Relaxed structures from a DFT study of a vacancy of Te in free-standing monolayer 2H-MoTe2

They can include metastable forms and reference structures, such as a clean host or a free molecule. Learned potentials proposed many of the starting structures, and made any amorphous part.

A slab (Mo36Te71, charge -2), relaxed in r2SCAN+rVV10:
107
Lattice="21.2375 0 0 -10.6187 18.3922 0 0 0 20" pbc="T T F"
Te 0.043 2.069 8.041
Te 17.677 2.031 8.239
Te 3.58 2.064 8.218
Te 1.808 5.138 8.216
Te 8.828 17.359 8.24
Te 7.093 2.048 8.328
Te 14.157 2.043 8.34
Te -1.755 4.999 8.343
Te 5.334 5.124 8.302
Te 15.944 5.096 8.342
Te -3.532 8.151 8.344
Te -0.004 8.176 8.295
Te 3.55 8.186 8.329
Te 1.764 11.239 8.337
Te -7.095 14.323 8.344
Te -0.014 14.298 8.34
Te 3.522 14.294 8.334
Te 7.077 14.305 8.339
Te 10.615 14.325 8.342
Te -8.937 17.436 8.34
Te -5.313 17.368 8.296
Te -1.775 17.367 8.338
Te 1.75 17.363 8.334
Te 5.273 17.35 8.299
Te 10.623 2.045 8.353
Te 8.865 5.114 8.361
Te 12.401 5.111 8.368
Te 7.091 8.186 8.36
Te 10.631 8.182 8.379
Te 14.171 8.171 8.384
Te -5.315 11.237 8.37
Te -1.78 11.232 8.352
Te 5.312 11.244 8.353
Te 8.856 11.25 8.369
Te 12.391 11.252 8.384
Te -3.552 14.302 8.352
Mo 1.74 3.054 9.888
Mo 21.017 0.227 9.989
Mo 19.552 2.755 9.99
Mo 7.067 18.387 10.047
Mo 3.553 0.06 10.051
Mo 15.965 3.039 10.11
Mo 5.297 3.08 10.082
Mo 8.849 3.061 10.141
Mo 12.397 3.058 10.148
Mo 0.064 6.118 10.051
Mo 3.545 6.113 10.083
Mo 7.081 6.132 10.137
Mo 17.715 6.096 10.116
Mo -1.757 9.171 10.128
Mo 1.756 9.187 10.114
Mo 5.306 9.199 10.141
Mo -3.543 12.261 10.149
Mo -0.003 12.258 10.135
Mo 3.531 12.259 10.136
Mo 7.076 12.274 10.148
Mo -1.776 15.327 10.135
Mo 1.757 15.321 10.13
Mo 5.292 15.325 10.116
Mo -5.325 15.351 10.128
Mo 8.844 15.371 10.11
Mo 12.367 15.359 10.116
Mo -3.556 18.388 10.114
Mo -0.007 18.387 10.136
Mo 3.528 18.379 10.117
Mo 10.63 6.132 10.164
Mo 14.181 6.109 10.159
Mo -5.283 9.188 10.161
Mo 8.855 9.206 10.164
Mo 12.397 9.202 10.173
Mo -7.074 12.289 10.161
Mo 10.612 12.292 10.159
Te 3.402 2.083 11.819
Te -1.66 4.883 11.768
Te 1.735 4.975 11.822
Te -8.991 17.576 11.771
Te 7.031 2.044 11.903
Te 10.616 2.036 11.934
Te 14.198 2.028 11.913
Te 17.799 1.976 11.898
Te 5.283 5.095 11.9
Te 8.84 5.102 11.938
Te 12.407 5.095 11.95
Te 15.985 5.066 11.927
Te -3.496 8.119 11.933
Te 0.01 8.107 11.896
Te 3.515 8.135 11.902
Te 7.068 8.172 11.938
Te 14.184 8.162 11.95
Te -5.304 11.243 11.948
Te -1.765 11.216 11.925
Te 1.763 11.217 11.92
Te 5.301 11.243 11.933
Te 8.845 11.263 11.949
Te -3.558 14.322 11.926
Te -0.009 14.301 11.927
Te 3.534 14.307 11.922
Te 7.084 14.348 11.913
Te -7.106 14.37 11.933
Te 10.609 14.376 11.927
Te -5.366 17.415 11.895
Te -1.795 17.377 11.92
Te 1.768 17.366 11.922
Te 5.328 17.382 11.884
Te 8.842 17.493 11.896
Te 10.623 8.177 11.959
Te 12.39 11.268 11.95

A slab (Mo36Te71, charge -2, net moment 4 μB), relaxed in r2SCAN+rVV10:
107
Lattice="21.2375 0 0 -10.6187 18.3922 0 0 0 20" pbc="T T F"
Te 3.612 1.983 8.076
Te 17.564 2.006 8.08
Te -1.771 5.165 8.137
Te -8.738 17.333 8.057
Te 7.128 2.012 8.16
Te 10.601 2.028 8.233
Te 14.08 2.026 8.174
Te 1.725 5.133 8.159
Te 8.836 5.108 8.195
Te 12.374 5.113 8.195
Te -3.548 8.207 8.177
Te -0.005 8.204 8.231
Te 3.539 8.186 8.184
Te 7.07 8.173 8.198
Te 10.61 8.185 8.235
Te 14.153 8.179 8.197
Te -5.299 11.24 8.232
Te -1.762 11.246 8.192
Te 1.774 11.243 8.194
Te 5.314 11.248 8.231
Te 8.852 11.265 8.199
Te 12.386 11.256 8.195
Te -7.019 14.267 8.158
Te -3.509 14.29 8.18
Te 0.004 14.294 8.223
Te 3.532 14.3 8.195
Te 7.071 14.32 8.177
Te -1.756 17.342 8.18
Te 1.745 17.35 8.186
Te 5.26 17.365 8.244
Te 8.801 17.451 8.186
Te 5.273 5.054 8.296
Te 15.939 5.092 8.288
Te 10.646 14.389 8.304
Te -5.294 17.359 8.297
Mo 3.452 0.049 10
Mo 7.177 0.022 10
Mo 14.068 0.009 10
Mo 17.619 0.094 10
Te -0.045 2.05 9.999
Mo 5.361 2.878 10
Mo 15.839 2.942 10
Mo 8.816 3.069 10
Mo 12.374 3.076 10
Mo 2.277 3.223 10
Mo 18.9 3.296 10
Mo 7.103 6.141 9.999
Mo 10.605 6.107 9.999
Mo -3.473 6.225 10
Mo -0.026 6.152 10
Mo 3.448 6.188 10
Mo 14.109 6.154 10
Mo -1.807 9.231 10
Mo 1.801 9.223 10
Mo 5.303 9.178 10
Mo 8.816 9.224 9.999
Mo 12.408 9.224 9.999
Mo 15.928 9.181 10
Mo 0.005 12.24 10
Mo 10.626 12.249 9.999
Mo -7.089 12.276 10
Mo -3.498 12.28 10
Mo 3.516 12.275 10
Mo 7.099 12.298 10
Mo -5.277 15.223 10
Mo -1.781 15.325 10
Mo 1.779 15.33 10
Mo 5.299 15.28 10
Mo -8.639 15.38 10
Mo 8.736 15.405 10
Mo 10.781 17.842 10
Mo -0.012 18.336 10
Te 5.273 5.054 11.703
Te 15.938 5.092 11.712
Te 10.646 14.388 11.695
Te -5.294 17.359 11.703
Te 7.128 2.012 11.84
Te 10.601 2.029 11.767
Te 14.08 2.027 11.825
Te 1.725 5.134 11.841
Te 8.836 5.108 11.804
Te 12.374 5.113 11.804
Te -3.549 8.207 11.823
Te -0.005 8.204 11.769
Te 3.54 8.185 11.816
Te 7.07 8.172 11.801
Te 10.61 8.185 11.764
Te 14.152 8.179 11.802
Te -5.299 11.24 11.768
Te -1.762 11.246 11.808
Te 1.774 11.243 11.806
Te 5.314 11.248 11.768
Te 8.852 11.265 11.8
Te 12.386 11.256 11.804
Te -7.019 14.267 11.841
Te -3.51 14.29 11.82
Te 0.004 14.294 11.778
Te 3.532 14.3 11.805
Te 7.071 14.319 11.823
Te -1.756 17.342 11.821
Te 1.745 17.35 11.814
Te 5.26 17.365 11.756
Te 8.801 17.451 11.813
Te 3.612 1.983 11.924
Te 17.564 2.006 11.92
Te -1.77 5.165 11.863
Te -8.738 17.333 11.943

A slab (Mo36Te71, charge -2, net moment 2 μB), relaxed in r2SCAN+rVV10:
107
Lattice="21.2375 0 0 -10.6187 18.3922 0 0 0 20" pbc="T T F"
Te -8.722 17.324 8.038
Te 3.561 1.996 8.112
Te 17.6 2.029 8.105
Te -1.789 5.12 8.105
Te 1.757 5.115 8.107
Te 7.105 2.02 8.162
Te 10.599 2.034 8.243
Te 14.094 2.033 8.173
Te 8.834 5.11 8.192
Te 12.379 5.115 8.192
Te -3.538 8.207 8.157
Te 3.541 8.194 8.169
Te 7.074 8.176 8.193
Te 10.614 8.186 8.243
Te 14.157 8.179 8.192
Te -5.287 11.232 8.244
Te -1.75 11.233 8.182
Te 1.771 11.234 8.184
Te 5.312 11.247 8.242
Te 8.855 11.268 8.197
Te 12.391 11.256 8.192
Te -7.008 14.259 8.153
Te -3.504 14.285 8.178
Te 0.007 14.29 8.233
Te 3.534 14.3 8.195
Te 7.07 14.32 8.17
Te -1.759 17.346 8.179
Te 1.746 17.354 8.183
Te 8.81 17.452 8.185
Te 5.261 5.071 8.308
Te 15.956 5.107 8.3
Te -0.003 8.123 8.299
Te 10.652 14.391 8.313
Te -5.295 17.357 8.299
Te 5.267 17.374 8.25
Mo 3.442 0.033 10
Mo 7.174 0.028 10
Mo 14.063 0.017 10
Mo 17.634 0.109 10
Te -0.06 1.994 9.999
Mo 5.334 2.889 10
Mo 15.852 2.948 10
Mo 8.799 3.077 10
Mo 12.387 3.084 10
Mo 2.187 3.281 10
Mo 18.982 3.317 9.999
Mo -0.006 5.956 10
Mo 10.607 6.1 10
Mo -3.423 6.25 10
Mo 3.409 6.213 10
Mo 7.109 6.154 10
Mo 14.107 6.165 10
Mo -1.836 9.23 10
Mo 1.834 9.225 10
Mo 5.302 9.161 10
Mo 8.811 9.23 10
Mo 12.421 9.229 10
Mo 15.942 9.155 10
Mo 0.009 12.217 10
Mo 10.632 12.242 10
Mo -7.087 12.274 10
Mo -3.474 12.276 10
Mo 3.499 12.274 10
Mo 7.106 12.304 10
Mo -5.271 15.214 10
Mo -1.787 15.329 10
Mo 1.787 15.336 10
Mo 5.303 15.277 10
Mo -8.614 15.375 10
Mo 8.725 15.402 10
Mo 10.803 17.766 10
Mo -0.013 18.333 10
Te 5.261 5.071 11.692
Te 15.956 5.107 11.699
Te -0.003 8.123 11.701
Te 10.652 14.391 11.687
Te -5.294 17.357 11.701
Te 5.267 17.374 11.75
Te 7.105 2.02 11.838
Te 10.599 2.034 11.757
Te 14.094 2.033 11.826
Te 8.834 5.11 11.807
Te 12.379 5.115 11.807
Te -3.538 8.206 11.842
Te 3.541 8.194 11.831
Te 7.074 8.176 11.807
Te 10.614 8.186 11.757
Te 14.157 8.179 11.807
Te -5.287 11.231 11.756
Te -1.75 11.233 11.818
Te 1.771 11.234 11.816
Te 5.312 11.247 11.758
Te 8.855 11.268 11.803
Te 12.391 11.256 11.808
Te -7.008 14.259 11.848
Te -3.504 14.285 11.822
Te 0.007 14.29 11.767
Te 3.534 14.3 11.806
Te 7.07 14.32 11.83
Te -1.759 17.346 11.821
Te 1.746 17.354 11.817
Te 8.811 17.452 11.815
Te 3.561 1.996 11.889
Te 17.6 2.029 11.894
Te -1.789 5.119 11.895
Te 1.756 5.115 11.893
Te -8.723 17.323 11.962

A slab (Mo36Te71, charge -2, net moment 2 μB), relaxed in HSE06:
107
Lattice="21.0747 0 0 -10.5374 18.2512 0 0 0 20" pbc="T T F"
Te 0 2.028 8.097
Te 3.53 2.024 8.218
Te 17.544 2.025 8.219
Te -1.762 5.087 8.219
Te 1.762 5.087 8.219
Te -8.768 17.223 8.218
Te 8.769 17.224 8.218
Te 7.031 2.025 8.304
Te 10.537 2.027 8.327
Te 14.043 2.025 8.305
Te 5.268 5.069 8.3
Te 8.781 5.069 8.33
Te 12.294 5.068 8.33
Te 15.807 5.069 8.3
Te -3.513 8.118 8.305
Te 0 8.138 8.278
Te 3.513 8.118 8.304
Te 7.024 8.112 8.33
Te 10.537 8.111 8.339
Te 14.051 8.112 8.33
Te -5.268 11.154 8.327
Te -1.757 11.162 8.312
Te 1.757 11.162 8.312
Te 5.268 11.154 8.326
Te 8.78 11.154 8.33
Te 12.295 11.154 8.33
Te -7.019 14.191 8.304
Te -3.505 14.19 8.312
Te 0 14.195 8.317
Te 3.505 14.19 8.311
Te 7.019 14.191 8.304
Te 10.537 14.196 8.3
Te -5.246 17.224 8.278
Te -1.748 17.233 8.311
Te 1.748 17.233 8.312
Te 5.246 17.225 8.278
Mo 0.001 0.056 9.913
Mo -1.706 3.014 9.914
Mo 1.707 3.013 9.914
Mo -0.001 6.091 10.025
Mo -7.019 18.248 10.024
Mo 7.019 18.248 10.024
Mo 5.25 3.031 10.062
Mo 8.774 3.036 10.108
Mo 12.3 3.036 10.108
Mo 15.825 3.031 10.062
Mo -3.494 6.072 10.062
Mo 3.494 6.073 10.062
Mo 7.016 6.078 10.105
Mo 10.537 6.08 10.119
Mo 14.059 6.078 10.106
Mo -5.261 9.123 10.108
Mo -1.751 9.131 10.086
Mo 1.751 9.13 10.085
Mo 5.26 9.123 10.108
Mo 8.778 9.127 10.119
Mo 12.297 9.127 10.119
Mo -7.023 12.176 10.108
Mo -3.507 12.17 10.105
Mo 0 12.169 10.101
Mo 3.507 12.17 10.105
Mo 7.023 12.176 10.107
Mo 10.537 12.178 10.105
Mo -8.781 15.231 10.062
Mo -5.262 15.211 10.085
Mo -1.755 15.209 10.101
Mo 1.755 15.208 10.101
Mo 5.262 15.211 10.085
Mo 8.781 15.231 10.061
Mo -3.51 18.244 10.085
Mo 0 18.245 10.105
Mo 3.511 18.244 10.085
Te 3.384 2.026 11.792
Te 17.691 2.026 11.792
Te -1.691 4.96 11.793
Te 1.69 4.959 11.792
Te -8.844 17.349 11.792
Te 8.844 17.349 11.792
Te 6.982 2.023 11.87
Te 10.537 2.023 11.89
Te 14.092 2.023 11.87
Te 5.227 5.045 11.86
Te 15.848 5.045 11.86
Te 8.767 5.061 11.896
Te 12.307 5.061 11.895
Te -3.487 8.077 11.87
Te 0 8.076 11.851
Te 3.487 8.077 11.87
Te 7.011 8.104 11.895
Te 10.537 8.111 11.903
Te 14.064 8.104 11.896
Te -1.753 11.144 11.884
Te 1.753 11.144 11.884
Te -5.265 11.156 11.89
Te 5.265 11.156 11.89
Te 8.781 11.17 11.895
Te 12.294 11.17 11.895
Te -7.042 14.235 11.87
Te -3.519 14.203 11.884
Te 0 14.195 11.887
Te 3.519 14.203 11.884
Te 7.042 14.234 11.869
Te 10.537 14.244 11.859
Te -1.766 17.239 11.884
Te 1.766 17.239 11.884
Te -5.299 17.255 11.851
Te 5.3 17.255 11.851

A slab (Mo36Te71, charge -2), relaxed in HSE06:
107
Lattice="21.0747 0 0 -10.5374 18.2512 0 0 0 20" pbc="T T F"
Te 0.038 2.05 8.055
Te 3.553 2.045 8.225
Te 17.542 2.015 8.239
Te 1.793 5.103 8.221
Te 8.761 17.226 8.241
Te 7.039 2.032 8.331
Te 14.051 2.029 8.343
Te -1.741 4.964 8.347
Te 5.295 5.085 8.305
Te 15.821 5.059 8.342
Te -3.505 8.09 8.346
Te -0.003 8.115 8.297
Te 3.523 8.123 8.332
Te 1.751 11.154 8.339
Te -7.04 14.212 8.346
Te -0.013 14.189 8.342
Te 3.495 14.183 8.335
Te 7.026 14.195 8.342
Te 10.535 14.212 8.342
Te -5.272 17.235 8.3
Te -1.761 17.234 8.34
Te 1.736 17.23 8.335
Te 5.229 17.214 8.297
Te -8.865 17.299 8.342
Te 10.543 2.03 8.354
Te 8.799 5.075 8.362
Te 12.306 5.072 8.368
Te 7.039 8.124 8.361
Te 10.551 8.119 8.378
Te 14.062 8.107 8.385
Te -1.765 11.146 8.355
Te -5.274 11.15 8.371
Te 5.273 11.158 8.353
Te 8.789 11.162 8.368
Te 12.296 11.165 8.384
Te -3.525 14.193 8.354
Mo 1.728 3.035 9.887
Mo 3.528 0.057 10.049
Mo 20.859 0.213 9.983
Mo 19.393 2.741 9.984
Mo 0.064 6.076 10.048
Mo 7.006 18.241 10.039
Mo 8.784 3.038 10.135
Mo 12.301 3.037 10.141
Mo 15.846 3.021 10.104
Mo 5.258 3.059 10.078
Mo 3.522 6.065 10.078
Mo 7.029 6.086 10.131
Mo 17.574 6.05 10.111
Mo -1.743 9.101 10.123
Mo 1.743 9.119 10.109
Mo 5.268 9.13 10.135
Mo -3.516 12.166 10.144
Mo -0.001 12.165 10.13
Mo 3.505 12.164 10.13
Mo 7.025 12.177 10.141
Mo -5.284 15.233 10.123
Mo -1.761 15.21 10.13
Mo 1.744 15.203 10.124
Mo 5.252 15.207 10.11
Mo 12.27 15.235 10.111
Mo 8.782 15.253 10.104
Mo -3.527 18.246 10.109
Mo -0.007 18.247 10.13
Mo 3.502 18.237 10.11
Mo 10.55 6.085 10.157
Mo 14.071 6.06 10.152
Mo -5.243 9.118 10.154
Mo 8.789 9.135 10.157
Mo 12.302 9.13 10.166
Mo -7.019 12.192 10.154
Mo 10.529 12.196 10.152
Te 3.38 2.069 11.808
Te -1.649 4.852 11.754
Te 1.725 4.942 11.813
Te -8.918 17.433 11.758
Te 6.979 2.03 11.889
Te 10.537 2.021 11.921
Te 14.092 2.013 11.897
Te 17.664 1.957 11.884
Te 15.861 5.028 11.916
Te 5.246 5.057 11.888
Te 8.775 5.063 11.924
Te 12.312 5.056 11.937
Te 0.011 8.048 11.885
Te -3.471 8.058 11.92
Te 3.491 8.073 11.888
Te 7.016 8.109 11.925
Te 10.543 8.114 11.945
Te 14.075 8.098 11.935
Te -1.751 11.131 11.911
Te 1.751 11.132 11.908
Te -5.263 11.156 11.935
Te 5.262 11.157 11.92
Te 8.778 11.175 11.936
Te 12.295 11.18 11.936
Te -3.53 14.212 11.913
Te -0.008 14.192 11.915
Te 3.508 14.197 11.908
Te 7.033 14.239 11.898
Te -7.051 14.257 11.919
Te 10.529 14.261 11.916
Te -1.779 17.244 11.907
Te 1.755 17.234 11.908
Te 5.285 17.247 11.871
Te -5.322 17.28 11.884
Te 8.771 17.36 11.882

A slab (Mo36Te71, charge -2), relaxed in HSE06:
107
Lattice="21.0747 0 0 -10.5374 18.2512 0 0 0 20" pbc="T T F"
Te 0.011 2.031 8.116
Te 3.561 2.033 8.184
Te 17.525 2.014 8.186
Te -1.748 5.058 8.223
Te 1.779 5.096 8.192
Te 8.744 17.211 8.18
Te -8.786 17.259 8.229
Te 7.042 2.028 8.286
Te 10.539 2.027 8.311
Te 14.037 2.024 8.287
Te 5.28 5.075 8.281
Te 8.789 5.072 8.31
Te 12.297 5.07 8.312
Te 15.811 5.062 8.291
Te -3.508 8.109 8.289
Te 0.004 8.129 8.261
Te 3.518 8.123 8.283
Te 7.03 8.117 8.311
Te 10.542 8.115 8.324
Te 14.055 8.111 8.316
Te -5.269 11.155 8.313
Te -1.758 11.157 8.296
Te 1.755 11.161 8.292
Te 5.267 11.154 8.31
Te 8.782 11.157 8.311
Te 12.295 11.161 8.316
Te -7.026 14.203 8.287
Te -3.51 14.193 8.298
Te -0.003 14.193 8.301
Te 3.5 14.188 8.292
Te 7.013 14.185 8.287
Te 10.533 14.208 8.292
Te -5.249 17.233 8.263
Te -1.748 17.233 8.292
Te 1.744 17.23 8.292
Te 5.241 17.222 8.274
Mo 20.975 0.048 9.914
Mo 19.32 2.945 9.914
Mo 1.771 3.028 9.882
Mo 3.538 0.042 10.01
Mo 17.567 0.003 10.01
Mo 5.261 3.033 10.043
Mo 15.823 3.013 10.049
Mo -3.49 6.066 10.049
Mo 0.031 6.085 10.009
Mo 3.501 6.08 10.041
Mo -8.783 15.241 10.049
Mo 8.762 15.241 10.049
Mo 8.78 3.041 10.09
Mo 12.301 3.039 10.091
Mo 7.028 6.085 10.086
Mo 10.543 6.081 10.102
Mo 14.059 6.075 10.09
Mo -5.255 9.12 10.092
Mo -1.749 9.123 10.069
Mo 1.754 9.131 10.066
Mo 5.263 9.123 10.089
Mo 8.781 9.134 10.102
Mo 12.302 9.131 10.103
Mo -7.024 12.186 10.092
Mo -3.507 12.17 10.088
Mo 0 12.166 10.084
Mo 3.504 12.171 10.087
Mo 7.025 12.174 10.091
Mo 10.532 12.182 10.09
Mo -5.269 15.217 10.07
Mo -1.756 15.211 10.084
Mo 1.755 15.208 10.084
Mo 5.257 15.2 10.07
Mo -3.504 18.245 10.067
Mo 0 18.241 10.087
Mo 3.498 18.247 10.07
Te -8.857 17.381 11.749
Te 3.407 2.044 11.792
Te 17.658 2.004 11.81
Te -1.678 4.937 11.757
Te 1.713 4.956 11.778
Te 15.85 5.039 11.843
Te 5.237 5.052 11.836
Te 0.007 8.07 11.833
Te 10.533 14.253 11.841
Te -5.299 17.265 11.833
Te 5.292 17.252 11.826
Te 8.802 17.329 11.815
Te 6.991 2.025 11.852
Te 10.538 2.023 11.871
Te 14.082 2.021 11.857
Te 8.773 5.065 11.879
Te 12.309 5.063 11.882
Te -3.482 8.071 11.856
Te 3.49 8.079 11.853
Te 7.015 8.107 11.878
Te 10.541 8.115 11.884
Te 14.068 8.104 11.879
Te -1.753 11.14 11.867
Te 1.752 11.141 11.867
Te -5.265 11.157 11.872
Te 5.263 11.154 11.871
Te 8.782 11.171 11.882
Te 12.294 11.176 11.878
Te -7.046 14.244 11.858
Te -3.522 14.205 11.866
Te -0.003 14.193 11.868
Te 3.513 14.199 11.87
Te 7.033 14.226 11.857
Te -1.767 17.239 11.869
Te 1.761 17.236 11.87

A slab (Mo36Te71, charge +2, net moment 2 μB), relaxed in HSE06:
107
Lattice="21.0747 0 0 -10.5374 18.2512 0 0 0 20" pbc="T T F"
Te 7.164 1.926 8.112
Te 3.494 8.283 8.112
Te 3.654 1.834 8.163
Te 10.58 2.02 8.225
Te 14.07 2.04 8.213
Te 17.605 2.067 8.178
Te 8.723 5.043 8.21
Te -1.783 5.104 8.204
Te 12.267 5.073 8.209
Te 15.778 5.059 8.249
Te 1.659 5.289 8.164
Te -3.542 8.121 8.232
Te 6.973 8.075 8.21
Te 10.501 8.091 8.223
Te 14.021 8.106 8.218
Te -0.028 8.233 8.184
Te -5.29 11.141 8.214
Te 8.77 11.128 8.209
Te 12.274 11.132 8.218
Te -1.775 11.181 8.214
Te 1.751 11.23 8.208
Te 5.283 11.194 8.225
Te -7.032 14.165 8.232
Te -3.498 14.165 8.214
Te 0.029 14.212 8.211
Te 3.543 14.232 8.207
Te 7.045 14.207 8.213
Te 10.514 14.177 8.249
Te -8.765 17.197 8.204
Te -5.177 17.152 8.184
Te -1.692 17.194 8.208
Te 1.804 17.245 8.207
Te 8.836 17.254 8.178
Te 5.085 4.963 8.287
Te 5.342 17.28 8.275
Te 0.536 2.337 9.839
Mo 14.064 0.034 10.014
Mo 17.706 0.083 10.025
Mo 5.479 2.755 9.979
Mo 8.776 3.007 9.995
Mo 15.83 3.009 10.027
Mo 12.322 3.058 10.008
Mo 19.144 3.126 10.049
Mo 3.035 3.78 9.952
Mo 6.945 6.037 9.986
Mo 10.489 6.051 10.002
Mo 14.007 6.084 10.014
Mo 17.54 6.088 10.021
Mo -0.128 6.252 9.997
Mo 3.37 6.41 9.979
Mo 5.235 9.139 9.995
Mo 8.728 9.1 10.002
Mo 12.265 9.109 10.01
Mo 15.775 9.128 10.013
Mo -1.771 9.163 10.008
Mo 1.76 9.202 9.996
Mo 10.516 12.131 10.014
Mo 14.036 12.139 10.013
Mo -3.533 12.155 10.01
Mo -0.01 12.199 10.005
Mo 3.515 12.217 10.003
Mo 7.053 12.184 10.008
Mo -5.243 15.178 10.008
Mo -1.734 15.185 10.005
Mo 1.792 15.23 10.007
Mo 5.305 15.205 10.014
Mo 8.764 15.246 10.027
Mo 12.286 15.187 10.021
Mo -6.943 18.056 9.997
Mo 10.523 18.058 10.049
Mo -3.445 18.216 9.996
Mo 0.044 18.229 10.003
Te 5.076 4.958 11.663
Te 3.613 1.864 11.777
Te 10.566 2.022 11.779
Te 14.051 2.037 11.817
Te 8.71 5.042 11.778
Te -1.769 5.135 11.836
Te 12.255 5.073 11.806
Te 15.771 5.068 11.793
Te 1.665 5.239 11.777
Te -3.54 8.133 11.796
Te 6.965 8.063 11.778
Te 10.493 8.086 11.785
Te 14.017 8.108 11.807
Te -0.015 8.226 11.817
Te -5.287 11.143 11.811
Te 8.764 11.118 11.806
Te 12.275 11.127 11.807
Te -1.77 11.182 11.802
Te 1.752 11.222 11.795
Te 5.278 11.182 11.779
Te -7.02 14.161 11.796
Te -3.495 14.169 11.802
Te 0.027 14.211 11.8
Te 3.536 14.224 11.809
Te 7.033 14.192 11.817
Te 10.518 14.166 11.793
Te -8.731 17.193 11.836
Te -5.177 17.167 11.817
Te -1.699 17.2 11.795
Te 1.793 17.243 11.809
Te 5.331 17.273 11.762
Te 7.145 1.934 11.867
Te 17.576 2.051 11.888
Te 3.491 8.262 11.867
Te 8.808 17.237 11.888

A slab (Mo36Te71, charge +2), relaxed in HSE06:
107
Lattice="21.0747 0 0 -10.5374 18.2512 0 0 0 20" pbc="T T F"
Te 7.181 1.937 8.117
Te 17.562 1.977 8.116
Te 3.512 8.292 8.117
Te 8.737 17.262 8.116
Te 3.684 1.882 8.185
Te 10.584 2.025 8.215
Te 14.072 2.034 8.218
Te 15.802 5.047 8.203
Te 8.754 5.057 8.216
Te 12.286 5.074 8.201
Te 1.718 5.291 8.183
Te -3.518 8.083 8.215
Te 7 8.094 8.216
Te 10.523 8.103 8.214
Te 14.043 8.1 8.219
Te -0.017 8.213 8.152
Te -5.293 11.139 8.198
Te 8.781 11.145 8.201
Te -1.783 11.159 8.217
Te 1.744 11.21 8.214
Te 5.289 11.196 8.215
Te 12.28 11.154 8.219
Te -7.053 14.205 8.215
Te -3.52 14.169 8.217
Te 0.006 14.198 8.196
Te 3.516 14.211 8.204
Te 7.041 14.212 8.218
Te 10.516 14.204 8.203
Te -5.188 17.172 8.152
Te -1.712 17.197 8.214
Te 1.772 17.232 8.203
Te 5.262 17.234 8.215
Te -1.719 4.938 8.322
Te 5.135 4.993 8.309
Te -8.877 17.336 8.322
Mo 14.053 0.001 10
Mo 17.583 0.012 10
Mo 20.71 0.1 10
Te 0.687 2.426 10
Mo 19.222 2.678 10
Mo 5.535 2.781 10
Mo 8.8 3.015 10
Mo 15.868 3.014 10
Mo 12.32 3.061 10
Mo 3.112 3.824 10
Mo 6.991 6.064 10
Mo 10.521 6.066 10
Mo 14.044 6.056 10
Mo 17.518 6.051 10
Mo -0.023 6.283 10
Mo 3.422 6.445 10
Mo -5.269 9.123 10
Mo -1.752 9.117 10
Mo 8.758 9.12 10
Mo 12.278 9.117 10
Mo 1.75 9.173 10
Mo 5.255 9.155 10
Mo -3.551 12.145 10
Mo -7.027 12.169 10
Mo -0.02 12.195 10
Mo 3.519 12.198 10
Mo 7.054 12.181 10
Mo 10.51 12.176 10
Mo -5.273 15.217 10
Mo -1.742 15.178 10
Mo 1.758 15.211 10
Mo 5.271 15.212 10
Mo 12.242 15.188 10
Mo 8.789 15.277 10
Mo -6.862 18.129 10
Mo -3.474 18.221 10
Mo 0.031 18.241 10
Te -1.719 4.938 11.678
Te 5.135 4.993 11.691
Te -8.877 17.336 11.677
Te 3.684 1.882 11.815
Te 10.584 2.025 11.785
Te 14.072 2.034 11.782
Te 15.803 5.047 11.797
Te 8.754 5.057 11.784
Te 12.286 5.074 11.8
Te 1.718 5.291 11.816
Te -3.518 8.083 11.785
Te 7 8.094 11.784
Te 10.523 8.103 11.786
Te 14.044 8.1 11.781
Te -0.017 8.212 11.848
Te -5.293 11.139 11.801
Te 8.781 11.145 11.799
Te -1.783 11.159 11.783
Te 1.744 11.21 11.786
Te 5.289 11.196 11.785
Te 12.28 11.154 11.781
Te -7.053 14.205 11.785
Te -3.521 14.169 11.782
Te 0.006 14.198 11.804
Te 3.516 14.211 11.797
Te 7.041 14.212 11.782
Te 10.516 14.204 11.797
Te -5.188 17.172 11.848
Te -1.712 17.197 11.786
Te 1.772 17.233 11.797
Te 5.262 17.234 11.786
Te 7.181 1.937 11.883
Te 17.562 1.977 11.884
Te 3.512 8.292 11.883
Te 8.737 17.263 11.884
